Relaxed structures: Cmce P(010) on I-42d CaGeN2(001)

6 cells of P(010) on 3 of CaGeN2(001), with [10-1] along [010]; the film is strained by +3.0% and −2.8% in the plane and +0.4% along its normal. The learned potential PET-MAD placed the film on the substrate, for up to three pairs of terminations. DFT then relaxed up to 6 Å on each side of the interface, with the rest of the substrate held and the rest of the film rigid, and the same atoms of each slab alone.

The interface (Ca33Ge33N66P120), relaxed in r2SCAN+rVV10:
252
Lattice="5.4352 0 0 0 16.3057 0 0 0 57.6" pbc="T T F"
N 0.778 1.96 6.671
N 0.778 7.395 6.671
N 0.778 12.83 6.671
Ca 2.791 2.735 7.056
Ca 2.791 8.17 7.056
Ca 2.791 13.605 7.056
Ge 0.262 0.447 7.345
Ge 0.262 5.882 7.345
Ge 0.262 11.317 7.345
N 4.088 0.88 8.147
N 1.355 4.582 8.056
N 4.088 6.315 8.147
N 1.355 10.017 8.056
N 4.088 11.75 8.147
N 1.355 15.452 8.056
Ca 0.104 2.784 8.992
Ge 2.734 5.411 9.015
Ca 0.104 8.219 8.992
Ge 2.734 10.846 9.015
Ca 0.104 13.654 8.992
Ge 2.734 16.281 9.015
N 3.634 4.009 9.834
N 3.634 9.444 9.834
N 3.634 14.879 9.834
N 1.813 1.285 9.971
N 1.813 6.72 9.971
N 1.813 12.155 9.971
Ca 5.413 0.003 10.796
Ge 2.728 2.687 10.789
Ca 5.413 5.439 10.796
Ge 2.728 8.123 10.789
Ca 5.413 10.874 10.796
Ge 2.728 13.558 10.789
N 1.351 3.634 11.638
N 1.351 9.069 11.638
N 1.351 14.505 11.638
N 4.066 1.784 11.711
N 4.066 7.22 11.711
N 4.066 12.655 11.711
Ca 2.718 0 12.555
Ge 0 2.718 12.555
Ca 2.718 5.435 12.555
Ge 0 8.153 12.555
Ca 2.718 10.87 12.555
Ge 0 13.588 12.555
N 0.928 1.359 13.439
N 4.507 4.076 13.439
N 0.928 6.794 13.439
N 4.507 9.512 13.439
N 0.928 12.229 13.439
N 4.507 14.947 13.439
Ge 0 0 14.322
Ca 2.718 2.718 14.322
Ge 0 5.435 14.322
Ca 2.718 8.153 14.322
Ge 0 10.87 14.322
Ca 2.718 13.588 14.322
N 4.076 0.929 15.205
N 1.359 4.507 15.205
N 4.076 6.364 15.205
N 1.359 9.942 15.205
N 4.076 11.799 15.205
N 1.359 15.377 15.205
Ge 2.718 0 16.089
Ca 0 2.718 16.089
Ge 2.718 5.435 16.089
Ca 0 8.153 16.089
Ge 2.718 10.87 16.089
Ca 0 13.588 16.089
N 1.789 1.359 16.972
N 3.646 4.076 16.972
N 1.789 6.794 16.972
N 3.646 9.512 16.972
N 1.789 12.229 16.972
N 3.646 14.947 16.972
Ca 0 0 17.855
Ge 2.718 2.718 17.855
Ca 0 5.435 17.855
Ge 2.718 8.153 17.855
Ca 0 10.87 17.855
Ge 2.718 13.588 17.855
N 4.076 1.789 18.739
N 1.359 3.646 18.739
N 4.076 7.224 18.739
N 1.359 9.081 18.739
N 4.076 12.66 18.739
N 1.359 14.517 18.739
Ca 2.718 0 19.622
Ge 0 2.718 19.622
Ca 2.718 5.435 19.622
Ge 0 8.153 19.622
Ca 2.718 10.87 19.622
Ge 0 13.588 19.622
N 4.483 4.055 20.511
N 0.912 6.803 20.513
N 0.971 12.245 20.46
N 4.507 14.953 20.52
N 0.906 1.357 20.555
N 4.541 9.503 20.552
Ge 5.412 5.428 21.369
Ge 0.065 10.905 21.363
Ge 5.433 16.283 21.447
Ca 2.716 2.68 21.501
Ca 2.72 8.143 21.45
Ca 2.746 13.582 21.462
N 1.36 4.494 22.171
N 1.441 10.011 22.241
N 4.07 6.336 22.297
N 4.175 11.827 22.262
N 4.119 0.859 22.449
N 1.346 15.363 22.357
Ca 5.429 8.197 22.824
Ca 5.409 2.795 23.037
Ge 2.631 5.444 23.123
Ge 2.865 10.839 23.139
Ca 0.082 13.532 23.273
Ge 2.666 16.302 23.274
N 3.606 4.058 23.942
N 1.672 6.852 23.857
N 3.717 9.391 23.918
N 1.758 1.478 23.975
N 1.991 12.229 24.041
N 3.573 14.936 24.207
Ca 5.086 5.742 24.843
Ca 5.324 0.25 24.876
Ge 2.364 8.327 24.878
Ca 0.197 10.648 24.94
Ge 2.598 2.861 24.999
Ge 3.023 13.374 25.061
N 4.808 12.864 25.527
N 4.097 1.989 25.917
N 3.627 7.362 25.987
P 5.218 13.092 27.112
P 3.667 1.691 27.434
P 3.979 7.88 27.44
P 1.973 10.659 27.423
P 2.07 12.922 27.353
P 4.112 10.139 27.549
P 0.105 15.34 27.507
P 1.574 2.336 27.567
P 2.254 4.474 27.576
P 0.181 5.159 27.636
P 0.643 7.323 27.652
P 3.404 15.788 27.694
P 4.441 2.364 29.518
P 3.255 7.307 29.534
P 1.375 10.188 29.6
P 0.721 15.854 29.63
P 1.088 1.744 29.728
P 4.907 4.518 29.684
P 2.818 5.145 29.719
P 1.166 7.974 29.715
P 4.633 10.541 29.72
P 4.723 12.75 29.804
P 2.643 13.165 29.787
P 2.859 15.378 29.819
P 4.786 0.432 32.926
P 2.665 0.957 32.935
P 2.974 3.15 32.926
P 0.854 3.675 32.935
P 1.162 5.867 32.926
P 4.477 6.393 32.935
P 4.786 8.585 32.926
P 2.665 9.11 32.935
P 2.974 11.303 32.926
P 0.854 11.828 32.935
P 1.162 14.02 32.926
P 4.477 14.545 32.935
P 2.069 0.429 35.044
P 5.385 0.956 35.035
P 0.257 3.146 35.044
P 3.574 3.674 35.035
P 3.881 5.864 35.044
P 1.762 6.391 35.035
P 2.069 8.582 35.044
P 5.385 9.109 35.035
P 0.257 11.299 35.044
P 3.574 11.827 35.035
P 3.881 14.017 35.044
P 1.762 14.544 35.035
P 3.88 1.791 38.275
P 1.76 2.316 38.283
P 2.068 4.509 38.275
P 5.383 5.034 38.283
P 0.256 7.226 38.275
P 3.571 7.751 38.283
P 3.88 9.944 38.275
P 1.76 10.469 38.283
P 2.068 12.661 38.275
P 5.383 13.187 38.283
P 0.256 15.379 38.275
P 3.571 15.904 38.283
P 1.163 1.788 40.392
P 4.479 2.315 40.383
P 4.787 4.505 40.392
P 2.668 5.033 40.383
P 2.975 7.223 40.392
P 0.856 7.75 40.383
P 1.163 9.94 40.392
P 4.479 10.468 40.383
P 4.787 12.658 40.392
P 2.668 13.186 40.383
P 2.975 15.376 40.392
P 0.856 15.903 40.383
P 4.786 0.432 43.623
P 2.665 0.957 43.632
P 2.974 3.15 43.623
P 0.854 3.675 43.632
P 1.162 5.867 43.623
P 4.477 6.393 43.632
P 4.786 8.585 43.623
P 2.665 9.11 43.632
P 2.974 11.303 43.623
P 0.854 11.828 43.632
P 1.162 14.02 43.623
P 4.477 14.545 43.632
P 2.069 0.429 45.74
P 5.385 0.956 45.731
P 0.257 3.146 45.74
P 3.574 3.674 45.731
P 3.881 5.864 45.74
P 1.762 6.391 45.731
P 2.069 8.582 45.74
P 5.385 9.109 45.731
P 0.257 11.299 45.74
P 3.574 11.827 45.731
P 3.881 14.017 45.74
P 1.762 14.544 45.731
P 3.827 1.76 48.952
P 1.709 2.289 48.962
P 2.015 4.478 48.952
P 5.332 5.007 48.962
P 0.203 7.195 48.952
P 3.52 7.724 48.962
P 3.827 9.913 48.952
P 1.709 10.442 48.962
P 2.015 12.63 48.952
P 5.332 13.16 48.962
P 0.203 15.348 48.952
P 3.52 15.877 48.962
P 4.429 2.29 51.039
P 2.617 5.007 51.039
P 0.806 7.725 51.039
P 4.429 10.443 51.039
P 2.617 13.16 51.039
P 0.806 15.878 51.039
P 1.107 1.755 51.051
P 4.73 4.472 51.051
P 2.919 7.19 51.051
P 1.107 9.908 51.051
P 4.73 12.625 51.051
P 2.919 15.343 51.051

The strained slab of Cmce P(010) alone (P120), relaxed in r2SCAN+rVV10:
120
Lattice="5.4352 0 0 0 16.3057 0 0 0 38.4" pbc="T T F"
P 3.902 1.805 7.459
P 1.778 2.335 7.462
P 2.091 4.521 7.459
P 5.404 5.052 7.462
P 0.279 7.239 7.459
P 3.591 7.769 7.463
P 3.903 9.957 7.459
P 1.78 10.487 7.462
P 2.09 12.674 7.458
P 5.403 13.206 7.462
P 0.281 15.393 7.458
P 3.593 15.923 7.463
P 1.187 1.808 9.571
P 4.495 2.331 9.567
P 4.812 4.524 9.57
P 2.684 5.049 9.566
P 2.999 7.242 9.572
P 0.872 7.767 9.567
P 1.188 9.96 9.571
P 4.496 10.485 9.566
P 4.811 12.678 9.57
P 2.683 13.202 9.566
P 3 15.396 9.571
P 0.873 15.92 9.567
P 4.838 0.458 12.792
P 2.718 0.984 12.801
P 3.027 3.176 12.792
P 0.906 3.701 12.801
P 1.215 5.894 12.792
P 4.53 6.419 12.801
P 4.838 8.611 12.792
P 2.718 9.136 12.801
P 3.027 11.329 12.792
P 0.906 11.854 12.801
P 1.215 14.046 12.792
P 4.53 14.572 12.801
P 2.122 0.455 14.909
P 0.003 0.982 14.9
P 0.31 3.172 14.909
P 3.627 3.7 14.9
P 3.933 5.89 14.909
P 1.815 6.418 14.9
P 2.122 8.608 14.909
P 0.003 9.135 14.9
P 0.31 11.325 14.909
P 3.627 11.853 14.9
P 3.933 14.043 14.909
P 1.815 14.571 14.9
P 3.933 1.817 18.14
P 1.812 2.342 18.149
P 2.121 4.535 18.14
P 0.001 5.06 18.149
P 0.309 7.252 18.14
P 3.624 7.778 18.149
P 3.933 9.97 18.14
P 1.812 10.495 18.149
P 2.121 12.688 18.14
P 0.001 13.213 18.149
P 0.309 15.405 18.14
P 3.624 15.93 18.149
P 4.532 2.341 20.248
P 2.721 5.059 20.248
P 0.909 7.776 20.248
P 4.532 10.494 20.248
P 2.721 13.212 20.248
P 0.909 15.929 20.248
P 1.216 1.814 20.258
P 4.839 4.531 20.258
P 3.028 7.249 20.258
P 1.216 9.966 20.258
P 4.839 12.684 20.258
P 3.028 15.402 20.258
P 4.838 0.458 23.488
P 2.718 0.984 23.497
P 3.027 3.176 23.488
P 0.906 3.701 23.497
P 1.215 5.894 23.488
P 4.53 6.419 23.497
P 4.838 8.611 23.488
P 2.718 9.136 23.497
P 3.027 11.329 23.488
P 0.906 11.854 23.497
P 1.215 14.046 23.488
P 4.53 14.572 23.497
P 2.122 0.455 25.606
P 0.003 0.982 25.597
P 0.31 3.172 25.606
P 3.627 3.7 25.597
P 3.933 5.89 25.606
P 1.815 6.418 25.597
P 2.122 8.608 25.606
P 0.003 9.135 25.597
P 0.31 11.325 25.606
P 3.627 11.853 25.597
P 3.933 14.043 25.606
P 1.815 14.571 25.597
P 3.879 1.786 28.817
P 1.761 2.315 28.828
P 2.068 4.504 28.817
P 5.385 5.033 28.828
P 0.256 7.221 28.817
P 3.573 7.751 28.828
P 3.879 9.939 28.817
P 1.761 10.468 28.828
P 2.068 12.657 28.817
P 5.385 13.186 28.828
P 0.256 15.374 28.817
P 3.573 15.904 28.828
P 1.16 1.781 30.916
P 4.482 2.316 30.905
P 4.783 4.498 30.916
P 2.67 5.033 30.905
P 2.971 7.216 30.916
P 0.858 7.751 30.905
P 1.16 9.934 30.916
P 4.482 10.469 30.905
P 4.783 12.651 30.916
P 2.67 13.186 30.905
P 2.971 15.369 30.916
P 0.858 15.904 30.905
